Relaxed structures: K on CdSe(0001)

The contact is strained to fit the semiconductor's face, in one or more orientations, and the learned potential PET-MAD chose the terminations. DFT then relaxed each cell, with the semiconductor's middle held.

A periodic cell with two interfaces (Cd28K14Se34), relaxed in r2SCAN:
76
Lattice="8.6923 0 0 -4.3461 7.5277 0 -1.6756 -1.8588 35.3046" pbc="T T T"
Se 0 2.509 1.332
Se 4.346 2.509 1.332
Se -2.173 6.273 1.332
Se 2.173 6.273 1.332
Cd 0 0 2.212
Cd 4.346 0 2.212
Cd -2.173 3.764 2.212
Cd 2.173 3.764 2.212
Se 0 0 4.877
Se 4.346 0 4.877
Se -2.173 3.764 4.877
Se 2.173 3.764 4.877
Cd 0 2.509 5.757
Cd 4.346 2.509 5.757
Cd -2.173 6.273 5.757
Cd 2.173 6.273 5.757
Cd 4.329 -0.284 8.35
Se 4.35 2.325 8.449
Se -0.062 2.642 8.363
Se 2.187 5.88 8.435
Se -2.368 6.142 8.396
Cd -0.211 0.07 9.137
Cd 2.146 3.121 9.762
Cd -2.215 3.089 9.991
K 2.567 -0.234 11.429
Se -1.13 1.019 11.447
Se -3.191 4.643 11.831
K 2.477 5.747 12.137
Se 2.224 2.706 12.417
K 5.09 1.764 13.127
K -0.559 3.643 13.13
Se -0.149 6.582 14.579
K -2.993 5.196 14.881
K 1.676 0.99 15.175
K 1.553 4.388 16.163
K 5.676 0.393 16.892
Se -1.44 3.14 16.873
Se -4.622 6.114 17.61
Cd 4.935 3.646 17.894
Se 2.948 2.031 18.285
K -1.52 6.215 18.91
K -0.32 1.301 19.181
K 1.051 3.598 20.717
K -4.691 5.569 20.874
Se -2.059 3.782 21.22
K 4.202 1.718 21.254
Se 5.429 -1.02 21.969
Se 1.378 0.358 22.097
Cd -1.442 5.793 22.884
K -1.553 1.393 23.522
Cd 2.117 4.853 23.75
Cd 2.036 2.18 23.917
Se -1.654 5.591 25.696
Se 4.685 1.906 25.762
Se 0.458 1.86 26.115
Se 2.68 5.775 26.133
Cd -3.831 4.352 26.843
Cd 2.678 0.496 26.902
Cd 0.469 4.424 26.899
Cd -1.909 0.771 26.954
Se -1.676 0.65 29.548
Se 2.67 0.65 29.548
Se -3.849 4.414 29.548
Se 0.498 4.414 29.548
Cd 0.497 1.905 30.428
Cd 4.844 1.905 30.428
Cd -1.676 5.669 30.428
Cd 2.671 5.669 30.428
Se 0.497 1.905 33.093
Se 4.844 1.905 33.093
Se -1.676 5.669 33.093
Se 2.671 5.669 33.093
Cd -1.676 0.65 33.972
Cd 2.67 0.65 33.972
Cd -3.849 4.414 33.972
Cd 0.497 4.414 33.972

A periodic cell with two interfaces (Cd45K20Se52), relaxed in r2SCAN:
117
Lattice="-8.6923 0 0 2.1731 -11.2916 0 -1.024 -4.8296 37.9692" pbc="T T T"
Se -6.519 -8.782 1.332
Se -2.173 -8.782 1.332
Se -4.346 -5.019 1.332
Se 0 -5.019 1.332
Se -6.519 -1.255 1.332
Se -2.173 -1.255 1.332
Cd -6.519 -11.292 2.212
Cd -2.173 -11.292 2.212
Cd -4.346 -7.528 2.212
Cd 0 -7.528 2.212
Cd -6.519 -3.764 2.212
Cd -2.173 -3.764 2.212
Se -6.519 -11.292 4.877
Se -2.173 -11.292 4.877
Se -4.346 -7.528 4.877
Se 0 -7.528 4.877
Se -6.519 -3.764 4.877
Se -2.173 -3.764 4.877
Cd -6.519 -8.782 5.757
Cd -2.173 -8.782 5.757
Cd -4.346 -5.019 5.757
Cd 0 -5.019 5.757
Cd -6.519 -1.255 5.757
Cd -2.173 -1.255 5.757
Se -2.386 -8.865 8.441
Se -4.264 -4.889 8.369
Se -1.995 -1.148 8.399
Se -6.573 -8.72 8.45
Se -0.091 -5.129 8.536
Se -6.583 -1.268 8.501
Cd -6.534 -3.859 9.149
Cd -2.079 -11.389 9.238
Cd -0.175 -7.791 9.371
Cd -4.481 -7.429 9.401
Cd -2.158 -3.555 9.368
Cd -6.509 -11.128 9.562
Cd -3.946 -5.759 11.467
Cd -0.044 -5.3 11.497
Cd -6.413 -1.516 11.521
Se -1.855 -11.954 11.802
Se -6.414 -4.15 11.992
K -3.326 -9.236 12.094
Se -0.393 -7.799 12.054
Se -2.148 -3.882 12.075
Se -6.041 -11.063 12.185
K -6.214 -7.491 13.272
K 0 -10.483 13.651
K -8.637 -2.555 14.096
K -4.236 -2.723 14.296
K -1.988 -6.403 14.569
K -5.847 -10.858 15.82
Se -4.365 -8.025 15.856
Se 0.091 -12.37 16.239
K -2.588 -10.73 16.472
Se -6.396 -2.297 16.614
K -6.174 -5.609 17.271
K -0.44 -3.346 17.837
K -3.683 -2.818 18.591
K 0.428 -10.689 19.063
K -3.715 -7.58 19.08
K -4.582 -13.134 19.774
Se -5.397 -4.894 20.457
Se 1.065 -13.383 20.689
K -3.234 -3.583 22.663
K -5.408 -7.128 22.833
K -7.656 -3.675 22.76
K -1.014 -7.355 22.945
K -7.547 -11.247 23.029
K -3.139 -10.976 22.993
Se -3.221 -13.585 24.933
Se -5.371 -9.813 24.992
Se -7.564 -6.074 25.031
Se -3.192 -6.062 24.99
Se 1.132 -13.643 25.103
Se -1.012 -9.834 25.064
Cd -5.38 -12.352 26.034
Cd -3.209 -8.559 26.046
Cd -5.373 -4.784 26.002
Cd -1.051 -12.388 26.054
Cd -7.523 -8.577 26.066
Cd -1.042 -4.836 26.091
Se -5.374 -4.812 28.643
Se -5.371 -12.345 28.67
Se -1.04 -12.347 28.686
Se -7.542 -8.584 28.693
Se -3.204 -8.576 28.676
Se -1.029 -4.828 28.714
Cd -7.548 -13.593 29.558
Cd -3.208 -13.605 29.567
Cd -5.367 -9.842 29.566
Cd -1.032 -9.834 29.562
Cd -7.531 -6.071 29.565
Cd -3.217 -6.069 29.567
Se -7.543 -13.612 32.213
Se -3.197 -13.612 32.213
Se -5.37 -9.848 32.213
Se -1.024 -9.848 32.213
Se -7.543 -6.084 32.213
Se -3.197 -6.084 32.213
Cd -5.37 -12.357 33.092
Cd -1.024 -12.357 33.092
Cd -7.543 -8.594 33.092
Cd -3.197 -8.594 33.092
Cd -5.37 -4.83 33.092
Cd -1.024 -4.83 33.092
Se -5.37 -12.357 35.757
Se -1.024 -12.357 35.757
Se -7.543 -8.594 35.757
Se -3.197 -8.594 35.757
Se -5.37 -4.83 35.757
Se -1.024 -4.83 35.757
Cd -7.543 -13.612 36.637
Cd -3.197 -13.612 36.637
Cd -5.37 -9.848 36.637
Cd -1.024 -9.848 36.637
Cd -7.543 -6.084 36.637
Cd -3.197 -6.084 36.637

A periodic cell with two interfaces (Cd37K14Se43), relaxed in r2SCAN:
94
Lattice="0 7.5277 0 -10.8653 -3.7639 0 -6.2039 -1.0543 37.2899" pbc="T T T"
Se -10.865 -1.255 1.332
Se -6.519 -1.255 1.332
Se -8.692 2.509 1.332
Se -4.346 2.509 1.332
Se -2.173 6.273 1.332
Cd -8.692 0 2.212
Cd -4.346 0 2.212
Cd -10.865 3.764 2.212
Cd -6.519 3.764 2.212
Cd -2.173 3.764 2.212
Se -8.692 0 4.877
Se -4.346 0 4.877
Se -10.865 3.764 4.877
Se -6.519 3.764 4.877
Se -2.173 3.764 4.877
Cd -10.865 -1.255 5.757
Cd -6.519 -1.255 5.757
Cd -8.692 2.509 5.757
Cd -4.346 2.509 5.757
Cd -2.173 6.273 5.757
Se -8.754 2.318 8.337
Se -6.47 -1.331 8.441
Se -10.859 -1.22 8.432
Se -4.364 2.548 8.365
Se -2.176 6.331 8.463
Cd -10.729 3.806 9.227
Cd -2.202 3.732 9.348
Cd -4.43 0.113 9.384
Cd -6.564 3.663 9.397
Cd -8.641 -0.166 9.492
Cd -7.933 2.594 11.454
Cd -1.986 6.566 11.454
Se -2.538 4.1 11.913
Se -4.078 0.45 12.004
Se -10.464 3.822 11.957
Se -8.187 -0.017 12.088
K -5.691 5.256 12.241
K -10.667 1.039 13.519
K -12.631 -2.035 13.665
K -6.155 1.383 14.195
K -8.927 -2.166 14.565
K -3.146 5.332 14.862
Se -6.006 4.287 15.469
Se -11.631 -0.433 16.212
K -3.627 3.019 17.671
K -11.18 1.822 18.418
K -6.854 4.951 18.394
Se -3.746 5.268 19.972
Se -8.52 2.75 20.134
K -6.135 3.927 22.021
K -4.061 0.018 22.139
K -8.358 0.368 22.149
K -10.451 3.924 22.23
K -12.848 0.313 22.279
Se -12.729 -2.313 24.283
Se -6.173 1.457 24.33
Se -8.356 5.263 24.318
Se -10.56 1.459 24.373
Se -14.919 1.463 24.466
Cd -10.546 -1.064 25.346
Cd -8.349 2.741 25.317
Cd -14.887 -1.067 25.379
Cd -6.224 -1.022 25.405
Cd -12.731 2.723 25.389
Se -14.892 -1.054 28.011
Se -10.554 -1.05 27.985
Se -6.215 -1.042 28.034
Se -12.713 2.723 28.02
Se -8.373 2.72 27.966
Cd -12.718 -2.297 28.895
Cd -14.895 1.464 28.882
Cd -10.534 1.46 28.882
Cd -6.212 1.474 28.891
Cd -8.39 5.217 28.888
Se -12.723 -2.309 31.533
Se -14.896 1.455 31.533
Se -10.55 1.455 31.533
Se -6.204 1.455 31.533
Se -8.377 5.219 31.533
Cd -14.896 -1.054 32.413
Cd -10.55 -1.054 32.413
Cd -6.204 -1.054 32.413
Cd -12.723 2.71 32.413
Cd -8.377 2.71 32.413
Se -14.896 -1.054 35.078
Se -10.55 -1.054 35.078
Se -6.204 -1.054 35.078
Se -12.723 2.71 35.078
Se -8.377 2.71 35.078
Cd -12.723 -2.309 35.958
Cd -14.896 1.455 35.958
Cd -10.55 1.455 35.958
Cd -6.204 1.455 35.958
Cd -8.377 5.219 35.958
